Relaxed structures: Fm-3m Au(111) on P-6m2 WC(10-11)

6 cells of Au(111) on 4 of WC(10-11), with [10-1] along [1-210]; the film is strained by +0.3% and −0.1% in the plane and −0.2% along its normal. The learned potential PET-MAD placed the film on the substrate, for up to three pairs of terminations. DFT then relaxed up to 6 Å on each side of the interface, with the rest of the substrate held and the rest of the film rigid, and the same atoms of each slab alone.

The interface (Au30C28W28), relaxed in r2SCAN+rVV10:
86
Lattice="2.9049 0 0 0 15.1547 0 0 0 38.4" pbc="T T F"
C 2.902 2.945 7.513
C 1.45 6.734 7.513
C 2.902 10.522 7.513
C 1.45 14.311 7.513
W 1.454 1.397 7.8
W 0.002 5.185 7.8
W 1.454 8.974 7.8
W 0.002 12.763 7.8
C 2.904 0.858 9.356
C 1.452 4.646 9.356
C 2.904 8.435 9.356
C 1.452 12.224 9.356
W 2.904 3.023 9.648
W 1.452 6.812 9.648
W 2.904 10.601 9.648
W 1.452 14.389 9.648
C 1.451 2.513 11.251
C 2.904 6.301 11.251
C 1.451 10.09 11.251
C 2.904 13.879 11.251
W 0 0.901 11.556
W 1.453 4.69 11.556
W 0 8.479 11.556
W 1.453 12.268 11.556
C 1.453 0.393 13.134
C 0 4.182 13.134
C 1.453 7.971 13.134
C 0 11.759 13.134
W 1.453 2.566 13.448
W 0 6.355 13.448
W 1.453 10.143 13.448
W 0 13.932 13.448
C 0 2.062 15.01
C 1.453 5.846 15.025
C 0.001 9.639 15.009
C 1.453 13.424 15.025
W 1.452 0.439 15.32
W 0 4.242 15.329
W 1.453 8.016 15.32
W 0.001 11.819 15.328
C 1.452 3.749 16.921
C 0.002 7.516 16.91
C 1.454 11.326 16.919
C 2.904 15.095 16.91
W 2.903 2.107 17.181
W 1.454 5.902 17.243
W 0.003 9.684 17.18
W 1.452 13.48 17.242
C 1.45 1.606 18.642
C 1.456 9.183 18.64
C 2.905 5.402 18.764
C 0.002 12.979 18.762
W 2.901 0.055 19.065
W 1.45 3.737 19.065
W 0.006 7.633 19.064
W 1.456 11.314 19.062
Au 2.89 5.275 21.09
Au 0.019 12.847 21.089
Au 2.893 2.528 21.198
Au 0.015 10.112 21.195
Au 1.432 0.079 21.435
Au 1.479 7.671 21.431
Au 2.143 3.975 23.579
Au 0.89 11.549 23.566
Au 0.769 1.471 23.74
Au 0.603 6.44 23.728
Au 2.264 9.035 23.738
Au 2.426 14.027 23.722
Au 2.241 0.555 26.05
Au 0.788 3.081 26.05
Au 2.241 5.607 26.05
Au 0.788 8.133 26.05
Au 2.241 10.659 26.05
Au 0.788 13.184 26.05
Au 2.242 2.24 28.416
Au 0.79 4.766 28.416
Au 2.242 7.292 28.416
Au 0.79 9.818 28.416
Au 2.242 12.343 28.416
Au 0.79 14.869 28.416
Au 0.792 1.394 30.839
Au 2.244 3.92 30.839
Au 0.792 6.445 30.839
Au 2.244 8.971 30.839
Au 0.792 11.497 30.839
Au 2.244 14.023 30.839

The strained slab of Fm-3m Au(111) alone (Au30), relaxed in r2SCAN+rVV10:
30
Lattice="2.9049 0 0 0 15.1547 0 0 0 23.04" pbc="T T F"
Au 2.257 2.212 6.8
Au 0.805 4.738 6.8
Au 2.258 7.263 6.8
Au 0.805 9.789 6.8
Au 2.257 12.315 6.801
Au 0.805 14.841 6.801
Au 0.805 1.366 9.181
Au 2.257 3.892 9.181
Au 0.804 6.417 9.181
Au 2.256 8.943 9.181
Au 0.804 11.468 9.181
Au 2.257 13.995 9.181
Au 2.257 0.535 11.529
Au 0.804 3.061 11.529
Au 2.257 5.586 11.529
Au 0.804 8.112 11.529
Au 2.257 10.638 11.529
Au 0.804 13.164 11.529
Au 2.258 2.22 13.895
Au 0.806 4.745 13.895
Au 2.258 7.271 13.895
Au 0.806 9.797 13.895
Au 2.258 12.323 13.895
Au 0.806 14.849 13.895
Au 0.808 1.373 16.318
Au 2.26 3.899 16.318
Au 0.808 6.425 16.318
Au 2.26 8.95 16.318
Au 0.808 11.476 16.318
Au 2.26 14.002 16.318
